Relaxed structures from a DFT study of a Ti vacancy in a stack of amorphous HfO2 between Ti3AlC(001) electrodes

They can include metastable forms and reference structures, such as a clean host or a free molecule. Learned potentials proposed many of the starting structures, and made any amorphous part.

A periodic cell (Al24C16Hf63O126Ti55, net moment 5.5 μB), relaxed in r2SCAN:
284
Lattice="11.7866 0 0 0 11.7866 0 0.6227 -0.4848 26.7096" pbc="T T T"
Al 10.18 2.448 0.026
Ti 1.806 8.107 0.007
Al 7.428 11.08 0.031
Al 4.372 2.092 0.089
Al 1.633 10.854 0.079
Al 7.413 5.125 0.23
Al 4.551 7.976 0.158
Ti 0.073 6.647 1.819
Ti 8.943 9.59 1.78
Ti 8.937 0.802 1.938
Ti 0.057 3.692 1.932
Ti 2.986 3.662 1.899
Ti 8.992 6.705 1.931
Ti 5.95 0.699 2.003
C 1.536 2.182 1.985
C 4.49 5.114 2.031
C 10.379 5.178 1.962
Ti 2.983 6.542 2.026
C 7.472 8.097 1.973
Ti 0.09 9.577 1.982
Ti 5.994 9.554 1.994
C 4.48 10.996 1.965
C 10.385 11.057 1.996
Ti 2.988 0.664 2.1
C 7.418 2.21 2.07
Ti 8.883 3.721 2.116
C 1.552 8.073 2.079
Ti 0.075 0.715 2.212
Ti 5.92 3.623 2.157
Ti 6.004 6.59 2.193
Ti 3.069 9.486 2.191
Ti 7.478 2.097 4.136
Al 4.486 2.154 4.051
Al 10.358 2.236 4.11
Ti 1.542 2.319 4.065
Al 1.529 5.12 4.107
Ti 4.379 5.09 4.111
Al 7.491 5.118 4.115
Ti 10.516 5.228 4.072
Ti 1.447 7.93 4.124
Al 4.516 8.043 4.093
Al 10.398 8.112 4.059
Ti 7.545 8.241 4.059
Al 1.523 11.006 4.109
Ti 4.608 10.973 4.068
Ti 10.25 10.996 4.081
Al 7.446 11.06 4.096
Ti 6.01 6.596 5.996
Ti 3.037 9.515 6.026
Ti 3.059 0.743 6.088
Ti 11.792 0.784 6.07
C 4.613 2.143 6.119
C 1.526 2.204 6.114
Ti 8.957 3.634 6.146
Ti 8.938 6.653 6.082
C 7.447 8.099 6.133
Ti 11.813 9.566 6.114
Ti 5.945 0.624 6.224
Ti 6.004 3.619 6.178
C 4.554 5.111 6.222
C 10.385 5.168 6.16
Ti 3.023 6.55 6.192
C 1.551 8.084 6.193
C 4.468 10.976 6.182
C 10.337 11.105 6.168
Ti 8.839 0.807 6.337
Ti 3.127 3.574 6.302
Ti 11.862 3.702 6.324
Ti 5.97 9.541 6.251
Ti 8.834 9.662 6.306
Ti 11.882 6.618 6.37
Al 1.508 11.09 7.91
Al 7.487 5.152 8.019
Al 4.595 7.916 7.998
Al 10.316 8.132 8.043
Al 1.681 5.132 8.071
Al 4.36 1.967 8.198
Ti 1.496 2.079 8.168
Ti 10.214 5.234 8.243
Ti 7.444 7.914 8.216
Ti 1.81 8.479 8.192
Al 7.317 11.11 8.237
Al 10.352 2.262 8.287
Ti 4.255 10.89 8.322
Ti 10.395 11.024 8.287
Ti 4.87 5.077 8.35
O 4.105 1.137 9.922
O 1.679 5.355 9.885
O 6.67 11.263 9.93
Hf 11.963 6.985 9.953
O 1.249 2.292 10.082
O 10.504 2.764 10.152
O 10.685 5.379 10.191
O 7.438 8.09 10.246
O 4.176 10.047 10.151
Hf 3.423 6.604 10.26
O 10.242 10.83 10.26
O 7.099 2.559 10.468
O 4.759 5 10.564
O 1.906 8.118 10.593
Hf 6.593 6.153 10.819
Hf 9.345 9.016 10.758
O 1.353 -0.148 10.864
Hf 11.247 0.767 10.907
Hf 0.366 4.033 10.874
Hf 5.921 1.062 11.047
Hf 5.969 9.555 11.034
O 5.039 7.555 11.181
Hf 2.488 10.032 11.238
Hf 2.673 1.609 11.442
O 10.927 7.991 11.403
Hf 8.584 3.15 11.504
O 8.365 5.25 11.462
O 9.482 1.373 11.826
O 0.498 6.031 11.931
O 8.084 10.124 11.994
O 4.506 2.402 12.127
O 2.193 3.635 12.067
O 5.353 11.14 12.17
Hf 10.132 6.126 12.426
O 8.763 7.668 12.511
O 0.832 1.631 12.58
O 3.135 6.315 12.596
O 2.955 -0.072 12.72
O 7.088 0.992 12.727
O 11.078 4.018 12.666
O 10.99 11.493 12.731
Hf 4.128 4.278 12.761
O 3.607 9.143 12.81
O 1.089 9.613 12.843
O 5.795 5.637 12.933
O 6.176 8.737 12.912
Hf 8.947 -0.117 13.036
Hf 1.186 7.601 12.999
O 7.618 3.451 13.259
Hf 4.659 7.506 13.466
Hf 1.028 -0.225 13.621
Hf 0.826 3.239 13.95
Hf 7.874 8.742 13.925
O 11.22 7.091 13.988
Hf 4.586 10.794 13.996
O 9.529 9.969 14.238
O 9.152 5.565 14.308
Hf 6.744 1.886 14.494
O 2.859 3.942 14.473
Hf 7.076 5.005 14.53
O 8.683 1.043 14.642
O 5.365 3.54 14.597
O 6.794 10.584 14.588
O 4.815 0.956 14.76
O 11.285 2.183 14.84
O 2.038 7.58 14.813
O 6.868 7.199 14.876
O 2.027 1.424 15.046
O 4.663 8.912 15.183
O 2.735 10.688 15.211
O 0.675 4.962 15.305
O 4.328 6.435 15.29
O 11.99 11.074 15.4
Hf 10.65 5.929 15.645
Hf 3.708 2.477 15.749
O 7.902 3.238 15.756
Hf 2.548 5.668 15.882
Hf 10.558 9.795 15.935
Hf 9.797 1.974 16.043
Hf 2.828 8.882 16.143
O 8.57 8.957 16.322
Hf 7.531 10.821 16.438
O 6.771 0.909 16.469
O 9.537 -0.291 16.55
O 10.207 4.005 16.552
O 6.63 5.294 16.583
O 11.113 7.845 16.634
Hf 5.794 7.459 16.656
Hf 1.657 0.075 16.807
O 3.45 4.29 16.972
O 9.182 6.282 17.036
O 6.155 9.635 17.261
O 1.386 9.803 17.323
O 11.497 1.031 17.397
O 2.23 2.052 17.44
Hf 8.376 4.451 17.38
O 2.005 7.068 17.363
O 4.888 2.359 17.584
O 3.643 -0.204 17.689
O 4.718 6.343 17.942
O 3.954 8.674 17.876
O 8.945 1.92 18.004
Hf 9.093 8 18.128
O 10.421 9.756 18.138
O 7.114 7.377 18.282
Hf 6.875 1.497 18.358
Hf 4.981 4.377 18.397
Hf 0.463 8.345 18.397
O 7.847 11.423 18.507
Hf 9.888 0.016 18.598
Hf 0.552 2.41 18.73
O 6.965 3.54 18.668
Hf 4.928 10.315 18.726
Hf 3.511 1.446 19.055
O 11.781 4.277 19.083
O 1.633 0.304 19.162
O 8.928 4.953 19.292
Hf 3.312 7.099 19.267
O 10.701 7.243 19.387
O 5.426 0.493 19.5
O 10.851 1.55 19.84
O 3.511 5.166 19.785
O 1.461 7.428 19.898
O 2.038 2.741 20.013
O 8.482 8.562 19.997
O 4.792 2.974 20.099
O 6.066 5.343 20.118
O 12.239 9.687 20.065
Hf 10.651 5.321 20.227
O 6.186 9.57 20.202
Hf 6.723 7.377 20.293
O 3.564 9.971 20.291
O 9.351 -0.374 20.659
O 7.634 1.924 20.721
Hf 7.633 4.083 20.651
O 4.675 7.602 20.695
Hf 1.839 10.97 20.938
O 3.446 0.874 21.131
Hf 9.603 1.533 21.343
O 9.652 3.68 21.432
O 8.057 6.113 21.42
Hf 8.008 10.011 21.363
Hf 4.521 4.783 21.545
Hf 11.611 8.324 21.481
Hf 5.362 1.514 21.577
O 0.835 0.735 21.826
O 11.301 6.203 21.906
Hf 4.81 9.443 21.943
Hf 1.917 2.434 21.985
O 6.185 11.317 22.066
O 6.272 3.488 22.213
O 6.854 8.391 22.273
O 9.815 8.858 22.264
O 3.732 3.137 22.507
O 0.58 3.826 22.609
O 3.046 5.639 22.617
O 1.351 7.698 22.558
O 0.629 10.094 22.609
O 5.66 6.027 22.845
O 3.182 10.544 22.769
O 10.506 1.66 23.093
Hf 7.51 6.612 23.293
O 8.345 10.675 23.294
Hf 1.116 5.811 23.397
O 4.002 8.24 23.364
Hf 10.414 3.813 23.555
O 5.116 1.327 23.654
O 8.419 4.64 23.667
Hf 12.076 0.208 23.778
O 2.167 1.52 23.911
Hf 2.046 9.002 23.923
Hf 6.869 -0.093 24.177
Hf 6.86 3.514 24.278
Hf 4.138 6.413 24.294
Hf 9.687 9.254 24.276
O 5.29 10.502 24.547
Hf 3.653 -0.042 24.586
O 7.711 1.747 24.591
O 11.299 5.311 24.585
Hf 3.564 2.971 24.716
O 5.001 4.421 24.655
O 8.444 7.679 24.682
O 11.394 8.264 24.75
O 10.676 10.929 24.684
O 2.181 7.077 24.805
O 2.263 4.533 24.855
O 1.729 10.876 24.914
O 10.356 3.088 25.359
O 11.951 1.015 25.688
Ti 10.941 4.686 26.54
Al 11.225 7.77 26.526
Ti 7.912 7.484 26.59
Ti 5.171 10.293 26.594
Ti 1.835 1.514 26.656
Ti 7.917 1.784 26.701
Al 2.115 4.599 26.702
Ti 5.394 4.693 26.68
Ti 11.119 10.986 26.654

A periodic cell (Al24C16Hf63O126Ti56, net moment 0.7 μB), relaxed in r2SCAN:
285
Lattice="11.7866 0 0 0 11.7866 0 0.6227 -0.4848 26.7096" pbc="T T T"
Al 10.19 2.454 0.034
Ti 1.805 8.122 0.004
Al 7.428 11.081 0.017
Al 4.383 2.129 0.074
Al 1.626 10.866 0.079
Al 7.403 5.142 0.235
Al 4.541 7.989 0.166
Ti 0.062 6.661 1.818
Ti 8.941 9.598 1.778
Ti 8.931 0.809 1.932
Ti 0.053 3.704 1.932
Ti 2.978 3.677 1.868
Ti 8.977 6.71 1.943
Ti 5.942 0.712 1.956
C 1.534 2.195 1.993
C 4.482 5.129 2.036
C 10.369 5.189 1.969
Ti 2.973 6.554 2.027
C 7.464 8.11 1.969
Ti 0.089 9.592 1.988
Ti 5.991 9.573 2.003
C 4.474 11.01 1.993
C 10.383 11.067 2.001
Ti 2.988 0.683 2.066
C 7.408 2.219 2.053
Ti 5.916 3.637 2.148
Ti 8.879 3.723 2.125
C 1.545 8.087 2.078
Ti 0.074 0.729 2.212
Ti 5.987 6.611 2.2
Ti 3.063 9.501 2.2
Ti 7.411 2.071 4.123
Al 4.475 2.174 4.108
Al 10.359 2.244 4.102
Ti 1.585 2.341 4.072
Ti 4.341 5.049 4.118
Al 1.519 5.133 4.103
Al 7.476 5.138 4.099
Ti 10.52 5.24 4.081
Ti 1.444 7.94 4.125
Al 4.507 8.071 4.1
Al 10.397 8.126 4.059
Ti 7.544 8.257 4.054
Al 1.532 11.027 4.11
Ti 10.238 11.011 4.093
Ti 4.623 11.084 4.103
Al 7.442 11.061 4.09
Ti 5.981 6.607 5.973
Ti 3.053 9.534 6.029
Ti 3.008 0.724 6.121
Ti 11.789 0.803 6.066
C 1.532 2.209 6.109
Ti 5.957 3.652 6.144
Ti 8.938 6.664 6.064
C 7.429 8.104 6.122
Ti 11.831 9.572 6.124
C 7.426 2.203 6.186
Ti 8.96 3.65 6.153
C 4.501 5.132 6.211
C 10.392 5.183 6.164
Ti 2.999 6.567 6.195
C 1.553 8.105 6.195
Ti 5.989 9.598 6.24
C 4.476 11.024 6.203
C 10.373 11.077 6.173
Ti 5.941 0.724 6.317
Ti 3.076 3.603 6.335
Ti 11.882 3.721 6.322
Ti 8.862 9.627 6.3
Ti 8.876 0.732 6.359
Ti 11.883 6.632 6.394
Al 1.497 11.087 7.945
Al 7.463 5.208 7.954
Al 4.581 7.938 7.981
Al 1.696 5.138 8.089
Al 10.315 8.121 8.059
Al 4.426 2.028 8.193
Ti 1.517 2.084 8.161
Ti 7.396 2.42 8.245
Ti 10.178 5.241 8.246
Ti 7.435 7.913 8.207
Ti 1.81 8.477 8.209
Al 7.337 11.096 8.229
Al 10.38 2.273 8.257
Ti 4.856 5.049 8.308
Ti 4.219 10.933 8.32
Ti 10.41 10.972 8.29
O 4.085 1.115 9.899
O 1.672 5.332 9.9
Hf 11.957 6.957 9.955
O 6.746 11.171 9.955
O 1.254 2.258 10.089
O 10.512 2.692 10.126
O 7.267 2.39 10.245
O 10.67 5.349 10.192
Hf 3.429 6.572 10.234
O 7.438 8.095 10.248
O 4.221 10.102 10.166
O 10.199 10.857 10.268
O 4.788 4.97 10.61
O 1.912 8.089 10.568
Hf 6.608 6.126 10.815
Hf 9.357 8.996 10.761
O 1.393 -0.171 10.875
Hf 11.312 0.74 10.89
Hf 0.343 3.998 10.859
Hf 5.918 0.974 10.98
Hf 5.968 9.513 11.062
O 5.043 7.532 11.157
Hf 2.505 9.991 11.199
Hf 2.7 1.599 11.442
O 8.354 5.127 11.445
O 10.942 7.975 11.422
Hf 8.551 3.014 11.631
O 0.476 5.977 11.933
O 9.691 1.433 11.988
O 8.127 10.094 12.041
O 4.561 2.404 12.081
O 2.203 3.61 12.063
O 5.463 11.184 12.196
Hf 10.105 6.051 12.415
O 8.746 7.603 12.497
O 7.24 1.158 12.558
O 0.855 1.594 12.587
O 3.125 6.315 12.586
O 3.007 -0.071 12.71
O 11.048 3.975 12.652
Hf 4.138 4.278 12.724
O 3.719 9.197 12.747
O 11.052 11.387 12.699
O 1.167 9.568 12.84
O 6.212 8.677 12.919
Hf 9.043 -0.152 13.027
O 5.791 5.655 12.961
Hf 1.13 7.557 12.992
O 7.546 3.49 13.289
Hf 4.642 7.499 13.458
Hf 1.079 11.523 13.608
Hf 0.837 3.209 13.948
Hf 7.908 8.715 13.926
O 11.19 7.056 13.985
Hf 4.596 10.792 13.99
O 9.133 5.525 14.311
O 9.553 9.957 14.255
Hf 6.749 1.883 14.461
O 2.862 3.944 14.463
O 8.664 1.001 14.623
O 5.359 3.533 14.619
Hf 7.029 5.024 14.59
O 6.794 10.582 14.569
O 4.836 0.966 14.724
O 11.27 2.178 14.829
O 2.052 7.579 14.781
O 6.9 7.194 14.934
O 2.034 1.436 15.039
O 4.649 8.911 15.168
O 2.733 10.691 15.187
O 0.672 4.949 15.294
O 4.339 6.433 15.285
O 11.993 11.088 15.378
Hf 10.634 5.9 15.645
Hf 3.723 2.491 15.741
O 7.898 3.209 15.748
Hf 2.549 5.663 15.864
Hf 9.788 1.95 16.03
Hf 10.583 9.798 15.96
Hf 2.809 8.883 16.132
O 8.582 8.966 16.325
Hf 7.539 10.825 16.416
O 9.545 -0.284 16.547
O 6.767 0.908 16.45
O 10.21 3.981 16.555
O 6.598 5.24 16.642
O 11.099 7.829 16.635
Hf 5.773 7.496 16.666
Hf 1.651 0.09 16.802
O 3.459 4.298 16.961
O 9.16 6.257 17.03
O 6.147 9.65 17.239
O 2 7.076 17.343
O 1.354 9.803 17.292
O 11.496 1.032 17.392
O 2.223 2.067 17.436
Hf 8.386 4.411 17.397
O 4.893 2.365 17.573
O 3.634 -0.193 17.671
O 4.707 6.361 17.935
O 3.947 8.686 17.856
O 8.939 1.928 17.995
Hf 9.087 7.987 18.118
O 10.419 9.756 18.141
Hf 6.865 1.49 18.341
O 7.105 7.392 18.273
Hf 5.007 4.394 18.375
Hf 0.457 8.336 18.398
O 7.845 11.426 18.49
Hf 9.885 0.019 18.599
Hf 0.542 2.42 18.725
O 6.971 3.52 18.689
Hf 4.922 10.328 18.715
Hf 3.504 1.464 19.049
O 11.772 4.286 19.085
O 1.629 0.309 19.151
O 8.924 4.953 19.296
Hf 3.309 7.103 19.262
O 10.697 7.239 19.378
O 5.42 0.496 19.487
O 10.84 1.557 19.833
O 3.513 5.173 19.772
O 1.457 7.421 19.89
O 2.028 2.748 20.009
O 8.483 8.558 19.989
O 4.785 2.979 20.09
O 6.068 5.347 20.105
O 12.244 9.685 20.059
Hf 10.645 5.325 20.237
O 6.185 9.578 20.184
Hf 6.722 7.379 20.291
O 3.561 9.98 20.275
O 9.35 -0.374 20.649
O 7.63 1.918 20.747
Hf 7.629 4.082 20.663
O 4.672 7.611 20.682
Hf 1.838 10.981 20.932
O 3.44 0.88 21.12
Hf 9.599 1.53 21.347
O 9.648 3.679 21.435
O 8.056 6.115 21.419
Hf 8.01 10.008 21.357
Hf 4.511 4.789 21.534
Hf 11.608 8.336 21.487
Hf 5.355 1.522 21.574
O 0.825 0.742 21.818
O 11.295 6.218 21.909
Hf 4.81 9.458 21.925
Hf 1.905 2.444 21.983
O 6.165 11.309 22.068
O 6.256 3.499 22.208
O 6.853 8.396 22.261
O 9.809 8.871 22.262
O 3.722 3.144 22.499
O 0.567 3.834 22.606
O 3.039 5.646 22.616
O 1.351 7.706 22.559
O 0.632 10.101 22.602
O 5.653 6.038 22.828
O 3.186 10.557 22.761
O 10.503 1.661 23.097
Hf 7.505 6.611 23.293
O 8.347 10.693 23.279
Hf 1.107 5.818 23.402
O 4.008 8.258 23.355
Hf 10.4 3.81 23.563
O 5.118 1.342 23.651
O 8.403 4.639 23.663
Hf 12.074 0.214 23.775
O 2.163 1.525 23.898
Hf 2.058 9.013 23.914
Hf 6.872 -0.087 24.175
Hf 6.837 3.516 24.276
Hf 4.141 6.431 24.286
Hf 9.673 9.265 24.282
Hf 3.645 -0.028 24.591
O 7.709 1.754 24.585
O 4.984 4.442 24.647
O 11.286 5.306 24.588
O 5.289 10.527 24.577
Hf 3.552 2.986 24.711
O 8.429 7.687 24.68
O 11.374 8.26 24.747
O 10.681 10.93 24.685
O 2.184 7.087 24.802
O 2.237 4.534 24.853
O 1.727 10.88 24.909
O 10.324 3.084 25.368
O 11.952 1.028 25.68
Ti 10.919 4.688 26.547
Al 11.218 7.779 26.524
Ti 7.898 7.492 26.59
Ti 5.15 10.287 26.608
Ti 1.825 1.526 26.66
Ti 7.95 1.814 26.683
Al 2.098 4.613 26.698
Ti 5.387 4.711 26.674
Ti 11.12 10.994 26.655
